Relaxed point defects in TiSbCo (F-43m)

Each is one defect in a periodic cell, named by the atoms that it adds and removes. Nearby atoms may have rearranged, and its site needn't be the most stable one. Unless it was free, the lattice is the bulk crystal's, which may come from another functional.

One interstitial H atom (Co4HSb4Ti4, net moment 0.8 μB), relaxed in r2SCAN with the lattice free:
13
Lattice="0 -0.0563 -5.9187 5.8248 0 0 5.8248 -5.9749 -5.9749" pbc="T T T"
Co 7.271 -4.573 -10.372
Ti 5.839 -3.09 -8.868
Sb 8.724 -3.095 -8.863
Co 4.445 -4.545 -7.413
H 5.963 -4.545 -7.413
Co 7.271 -1.585 -7.385
Ti 8.709 -3.039 -5.907
Sb 2.9 -0.076 -5.907
Ti 5.839 -0.081 -5.902
Sb 5.803 -2.975 -5.843
Co 4.318 -1.557 -4.426
Sb 5.803 -0.14 -3.008
Ti 2.884 -0.076 -2.944
